Relaxed structures: P63/mmc Zn(10-10) on Pca21 HfO2(110)

6 cells of Zn(10-10) on 2 of HfO2(110), with [1-210] along [001]; the film is strained by +2.1% and −4.2% in the plane and +1.0% along its normal. The learned potential PET-MAD placed the film on the substrate, for up to three pairs of terminations. DFT then relaxed up to 6 Å on each side of the interface, with the rest of the substrate held and the rest of the film rigid, and the same atoms of each slab alone.

The interface (Hf40O80Zn72), relaxed in r2SCAN+rVV10:
192
Lattice="5.0371 0 0 0 14.4806 0 0 0 44.8" pbc="T T F"
O 3.401 0.472 6.982
O 1.214 3.314 6.95
O 3.401 7.713 6.982
O 1.214 10.554 6.95
O 3.82 3.242 7.126
O 3.82 10.482 7.126
Hf 4.978 1.577 7.427
Hf 0.032 4.904 7.394
Hf 4.978 8.818 7.427
Hf 0.032 12.144 7.394
O 0.848 6.813 7.474
O 0.848 14.053 7.474
O 3.265 5.319 8.285
O 3.265 12.559 8.285
Hf 2.527 3.36 8.704
Hf 2.541 7.155 8.726
Hf 2.527 10.6 8.704
Hf 2.541 14.396 8.726
O 1.272 1.675 9.052
O 1.272 8.915 9.052
O 3.815 1.631 9.161
O 0.751 4.509 9.154
O 3.815 8.872 9.161
O 0.751 11.749 9.154
O 1.259 6.786 10.527
O 1.259 14.026 10.527
O 3.223 3.944 10.575
O 3.223 11.184 10.575
O 3.778 6.698 10.668
O 3.778 13.939 10.668
Hf 0.021 1.244 10.84
Hf 0.021 8.484 10.84
Hf 5.015 5.037 10.987
Hf 5.015 12.277 10.987
O 0.703 3.073 11.436
O 0.703 10.313 11.436
O 3.213 1.577 11.88
O 3.213 8.817 11.88
Hf 2.522 6.875 12.386
Hf 2.522 14.115 12.386
Hf 2.522 3.377 12.514
Hf 2.522 10.617 12.514
O 0.694 0.687 12.735
O 1.261 5.201 12.66
O 0.694 7.927 12.735
O 1.261 12.441 12.66
O 3.779 5.086 12.77
O 3.779 12.326 12.77
O 3.213 0.195 14.211
O 1.261 3.036 14.175
O 3.213 7.435 14.211
O 1.261 10.276 14.175
O 3.779 2.921 14.286
O 3.779 10.162 14.286
Hf 0.003 4.745 14.431
Hf 0.003 11.985 14.431
Hf 0.003 1.247 14.559
Hf 0.003 8.488 14.559
O 0.694 6.545 15.065
O 0.694 13.785 15.065
O 3.213 5.05 15.498
O 3.213 12.291 15.498
Hf 2.522 3.107 16.004
Hf 2.522 10.348 16.004
Hf 2.522 6.85 16.131
Hf 2.522 14.091 16.131
O 1.261 1.434 16.277
O 1.261 8.674 16.277
O 3.779 1.319 16.387
O 0.694 4.16 16.352
O 3.779 8.559 16.387
O 0.694 11.401 16.352
O 3.213 3.668 17.828
O 1.261 6.509 17.793
O 3.213 10.908 17.828
O 1.261 13.749 17.793
O 3.779 6.394 17.903
O 3.779 13.635 17.903
Hf 0.003 0.978 18.049
Hf 0.003 8.218 18.049
Hf 0.003 4.721 18.176
Hf 0.003 11.961 18.176
O 0.694 2.772 18.678
O 0.687 10.021 18.666
O 3.212 1.276 19.126
O 3.214 8.519 19.12
Hf 2.515 6.572 19.61
Hf 2.515 13.815 19.619
Hf 2.53 3.087 19.737
Hf 2.521 10.339 19.726
O 1.26 4.9 19.894
O 1.246 12.163 19.893
O 0.685 0.386 19.998
O 3.777 4.778 20.023
O 0.713 7.639 19.974
O 3.761 12.06 20.019
O 1.29 2.72 21.403
O 3.274 7.048 21.437
O 1.247 10.022 21.362
O 3.792 2.632 21.522
O 3.757 9.896 21.462
O 3.223 14.36 21.485
Hf 0.017 4.452 21.725
Hf 5.017 11.701 21.727
Hf 0.003 0.963 21.837
Hf 5.02 8.225 21.803
O 0.741 6.24 22.302
O 0.72 13.494 22.364
O 3.327 4.756 22.949
O 3.232 12.015 22.867
Hf 2.459 10.036 23.144
Hf 2.508 2.789 23.189
Hf 2.49 6.687 23.292
O 1.3 8.369 23.321
Hf 2.496 13.861 23.337
O 1.285 1.132 23.48
O 0.801 3.835 23.534
O 0.67 11.033 23.543
O 3.744 8.343 23.557
O 3.777 1.034 23.693
Zn 0.041 0.928 25.316
Zn 1.175 4.588 25.339
Zn 3.723 4.649 25.439
Zn 0.157 11.051 25.447
Zn 3.883 8.78 25.617
Zn 2.706 10.996 25.9
Zn 0.04 6.676 26.209
Zn 1.401 13.276 26.236
Zn 2.538 2.63 26.296
Zn 2.543 6.689 26.312
Zn 1.3 8.877 26.348
Zn 3.918 13.209 26.269
Zn 0.017 3.127 27.134
Zn 1.321 0.985 27.817
Zn 3.84 0.952 27.786
Zn 1.375 10.947 28.028
Zn 1.31 5.296 28.135
Zn 3.9 10.887 28.095
Zn 3.845 5.405 28.154
Zn 2.664 8.305 28.563
Zn 0.121 8.591 28.713
Zn 0.107 13.296 28.711
Zn 2.618 13.283 28.662
Zn 2.664 3.175 28.781
Zn 0.079 1.483 30.078
Zn 2.601 1.106 30.293
Zn 0.084 5.998 30.285
Zn 2.596 6.027 30.308
Zn 2.62 10.828 30.339
Zn 0.115 10.923 30.303
Zn 1.357 3.61 31.032
Zn 3.875 3.61 31.032
Zn 1.357 8.437 31.032
Zn 3.875 8.437 31.032
Zn 1.357 13.264 31.032
Zn 3.875 13.264 31.032
Zn 1.357 1.197 32.565
Zn 3.875 1.197 32.565
Zn 1.357 6.024 32.565
Zn 3.875 6.024 32.565
Zn 1.357 10.851 32.565
Zn 3.875 10.851 32.565
Zn 0.097 3.609 33.253
Zn 2.615 3.609 33.253
Zn 0.097 8.436 33.253
Zn 2.615 8.436 33.253
Zn 0.097 13.263 33.253
Zn 2.615 13.263 33.253
Zn 0.097 1.201 34.985
Zn 2.615 1.201 34.985
Zn 0.097 6.028 34.985
Zn 2.615 6.028 34.985
Zn 0.097 10.855 34.985
Zn 2.615 10.855 34.985
Zn 1.356 3.615 35.497
Zn 3.874 3.615 35.497
Zn 1.356 8.442 35.497
Zn 3.874 8.442 35.497
Zn 1.356 13.269 35.497
Zn 3.874 13.269 35.497
Zn 1.356 1.198 37.49
Zn 3.875 1.198 37.49
Zn 1.356 6.025 37.49
Zn 3.875 6.025 37.49
Zn 1.356 10.852 37.49
Zn 3.875 10.852 37.49
Zn 0.099 3.611 37.825
Zn 2.618 3.611 37.825
Zn 0.099 8.437 37.825
Zn 2.618 8.437 37.825
Zn 0.099 13.264 37.825
Zn 2.618 13.264 37.825

The strained slab of P63/mmc Zn(10-10) alone (Zn72), relaxed in r2SCAN+rVV10:
72
Lattice="5.0371 0 0 0 14.4806 0 0 0 25.6" pbc="T T F"
Zn 0.118 1.504 6.878
Zn 2.636 1.503 6.878
Zn 0.118 6.331 6.879
Zn 2.636 6.331 6.88
Zn 0.118 11.159 6.883
Zn 2.636 11.159 6.883
Zn 1.378 3.869 6.958
Zn 3.895 3.869 6.958
Zn 1.377 8.697 6.959
Zn 3.896 8.697 6.959
Zn 1.377 13.524 6.96
Zn 3.896 13.524 6.96
Zn 1.377 0.802 9.101
Zn 3.896 0.803 9.101
Zn 1.377 5.626 9.101
Zn 3.896 5.626 9.101
Zn 1.377 10.451 9.103
Zn 3.896 10.451 9.104
Zn 0.118 3.265 9.453
Zn 2.636 3.271 9.469
Zn 0.118 8.092 9.458
Zn 2.636 8.092 9.46
Zn 0.118 12.922 9.458
Zn 2.637 12.923 9.461
Zn 0.118 1.178 11.306
Zn 2.637 1.169 11.306
Zn 0.118 6.004 11.306
Zn 2.636 5.999 11.306
Zn 0.118 10.833 11.307
Zn 2.637 10.829 11.307
Zn 1.377 3.568 11.986
Zn 3.896 3.568 11.986
Zn 1.377 8.395 11.986
Zn 3.896 8.395 11.986
Zn 1.377 13.221 11.986
Zn 3.896 13.221 11.986
Zn 1.377 1.154 13.519
Zn 3.896 1.154 13.519
Zn 1.377 5.981 13.519
Zn 3.896 5.981 13.519
Zn 1.377 10.808 13.519
Zn 3.896 10.808 13.519
Zn 0.117 3.566 14.207
Zn 2.636 3.566 14.207
Zn 0.117 8.393 14.207
Zn 2.636 8.393 14.207
Zn 0.117 13.22 14.207
Zn 2.636 13.22 14.207
Zn 0.117 1.159 15.939
Zn 2.636 1.159 15.939
Zn 0.117 5.985 15.939
Zn 2.636 5.985 15.939
Zn 0.117 10.812 15.939
Zn 2.636 10.812 15.939
Zn 1.376 3.573 16.451
Zn 3.895 3.573 16.451
Zn 1.376 8.399 16.451
Zn 3.895 8.399 16.451
Zn 1.376 13.226 16.451
Zn 3.895 13.226 16.451
Zn 1.377 1.155 18.444
Zn 3.895 1.155 18.444
Zn 1.377 5.982 18.444
Zn 3.895 5.982 18.444
Zn 1.377 10.809 18.444
Zn 3.895 10.809 18.444
Zn 0.12 3.568 18.779
Zn 2.638 3.568 18.779
Zn 0.12 8.395 18.779
Zn 2.638 8.395 18.779
Zn 0.12 13.221 18.779
Zn 2.638 13.221 18.779

The interface (Hf40O80Zn72), relaxed in r2SCAN+rVV10:
192
Lattice="5.0371 0 0 0 14.4806 0 0 0 44.8" pbc="T T F"
O 2.795 5.448 6.515
O 2.795 12.689 6.515
Hf 2.341 3.586 7.281
Hf 2.341 10.826 7.281
O 1.345 1.646 7.402
O 3.802 1.599 7.399
Hf 2.594 7.216 7.449
O 3.802 8.839 7.399
O 1.345 8.886 7.402
Hf 2.594 14.456 7.449
O 0.573 4.338 7.561
O 0.573 11.579 7.561
O 1.236 6.777 8.902
O 1.236 14.017 8.902
Hf 0.006 1.331 9.025
O 3.14 4.017 8.986
Hf 0.006 8.572 9.025
O 3.14 11.258 8.986
O 3.785 6.713 9.056
O 3.785 13.953 9.056
Hf 0.004 5.002 9.342
Hf 0.004 12.242 9.342
O 0.665 3.06 9.863
O 0.665 10.3 9.863
O 3.188 1.602 10.218
O 3.188 8.843 10.218
Hf 2.492 6.926 10.8
Hf 2.492 14.167 10.8
Hf 2.506 3.368 10.931
Hf 2.506 10.608 10.931
O 0.689 0.696 11.108
O 1.266 5.207 11.054
O 0.689 7.936 11.108
O 1.266 12.447 11.054
O 3.778 5.075 11.156
O 3.778 12.315 11.156
O 3.213 0.195 12.604
O 1.261 3.036 12.569
O 3.213 7.435 12.604
O 1.261 10.276 12.569
O 3.779 2.921 12.679
O 3.779 10.162 12.679
Hf 0.003 4.745 12.825
Hf 0.003 11.985 12.825
Hf 0.003 1.247 12.953
Hf 0.003 8.488 12.953
O 0.694 6.545 13.459
O 0.694 13.785 13.459
O 3.213 5.05 13.891
O 3.213 12.291 13.891
Hf 2.522 3.107 14.397
Hf 2.522 10.348 14.397
Hf 2.522 6.85 14.525
Hf 2.522 14.091 14.525
O 1.261 1.434 14.671
O 0.694 4.16 14.746
O 1.261 8.674 14.671
O 0.694 11.401 14.746
O 3.779 1.319 14.781
O 3.779 8.559 14.781
O 3.213 3.668 16.222
O 1.261 6.509 16.186
O 3.213 10.908 16.222
O 1.261 13.749 16.186
O 3.779 6.394 16.297
O 3.779 13.635 16.297
Hf 0.003 0.978 16.442
Hf 0.003 8.218 16.442
Hf 0.003 4.721 16.57
Hf 0.003 11.961 16.57
O 0.694 2.778 17.076
O 0.694 10.018 17.076
O 3.213 1.283 17.509
O 3.213 8.523 17.509
Hf 2.522 6.581 18.015
Hf 2.522 13.821 18.015
Hf 2.522 3.083 18.142
Hf 2.522 10.323 18.142
O 1.261 4.907 18.288
O 1.261 12.147 18.288
O 0.694 0.393 18.363
O 3.779 4.792 18.398
O 0.694 7.634 18.363
O 3.779 12.032 18.398
O 1.253 2.737 19.782
O 1.264 9.983 19.825
O 3.198 14.37 19.848
O 3.772 2.626 19.919
O 3.196 7.162 19.856
O 3.78 9.853 19.925
Hf 0.001 4.45 20.034
Hf 5.027 11.682 20.052
Hf 5.019 0.944 20.16
Hf 5.035 8.174 20.177
O 0.675 6.253 20.695
O 0.645 13.462 20.714
O 3.207 4.781 21.093
O 3.166 11.966 21.102
Hf 2.512 2.836 21.665
Hf 2.533 10.063 21.669
Hf 2.508 6.517 21.834
Hf 2.513 13.758 21.82
O 1.266 1.103 21.86
O 0.669 3.853 21.929
O 1.278 8.375 21.938
O 0.645 11.06 22.022
O 3.748 1.053 22.054
O 3.786 8.281 22.078
O 3.154 3.515 23.394
O 1.174 6.156 23.388
O 3.829 13.358 23.388
Hf 0.053 0.554 23.507
O 3.155 10.653 23.518
O 1.264 13.414 23.472
O 3.739 6.221 23.6
Hf 0.06 7.81 23.581
Hf 4.907 4.327 23.683
Hf 4.931 11.671 23.742
O 0.492 2.42 24.131
O 0.515 9.675 24.48
Zn 2.277 9.997 25.359
Zn 3.058 6.643 25.556
Zn 0.62 2.225 26.126
Zn 4.326 8.833 26.208
Zn 1.864 14.395 26.206
Zn 4.378 14.417 26.312
Zn 1.886 4.467 26.445
Zn 4.392 4.394 26.627
Zn 0.705 6.79 26.563
Zn 3.101 2.176 26.663
Zn 0.632 12.103 26.748
Zn 3.15 12.127 26.664
Zn 3.063 9.887 28.151
Zn 0.568 9.841 28.256
Zn 3.134 0.151 28.537
Zn 0.605 14.438 28.529
Zn 3.12 5.401 28.566
Zn 0.616 5.243 28.651
Zn 4.376 7.615 28.905
Zn 1.822 2.523 29.011
Zn 4.361 2.752 28.952
Zn 1.876 7.621 28.959
Zn 1.866 12.1 29.105
Zn 4.366 12.066 29.098
Zn 1.858 0.13 30.734
Zn 4.36 9.736 30.671
Zn 1.846 9.756 30.658
Zn 4.378 0.074 30.753
Zn 1.873 4.895 30.77
Zn 4.376 4.899 30.785
Zn 0.595 2.518 31.446
Zn 3.114 2.518 31.446
Zn 0.595 7.344 31.446
Zn 3.114 7.344 31.446
Zn 0.595 12.171 31.446
Zn 3.114 12.171 31.446
Zn 0.595 0.104 32.978
Zn 3.114 0.104 32.978
Zn 0.595 4.931 32.978
Zn 3.114 4.931 32.978
Zn 0.595 9.758 32.978
Zn 3.114 9.758 32.978
Zn 1.854 2.516 33.666
Zn 4.372 2.516 33.666
Zn 1.854 7.343 33.666
Zn 4.372 7.343 33.666
Zn 1.854 12.17 33.666
Zn 4.372 12.17 33.666
Zn 1.854 0.108 35.399
Zn 4.372 0.108 35.399
Zn 1.854 4.935 35.399
Zn 4.372 4.935 35.399
Zn 1.854 9.762 35.399
Zn 4.372 9.762 35.399
Zn 0.594 2.522 35.911
Zn 3.113 2.522 35.911
Zn 0.594 7.349 35.911
Zn 3.113 7.349 35.911
Zn 0.594 12.176 35.911
Zn 3.113 12.176 35.911
Zn 0.595 0.105 37.904
Zn 3.113 0.105 37.904
Zn 0.595 4.932 37.904
Zn 3.113 4.932 37.904
Zn 0.595 9.759 37.904
Zn 3.113 9.759 37.904
Zn 1.856 2.518 38.239
Zn 4.375 2.518 38.239
Zn 1.856 7.345 38.239
Zn 4.375 7.345 38.239
Zn 1.856 12.171 38.239
Zn 4.375 12.171 38.239
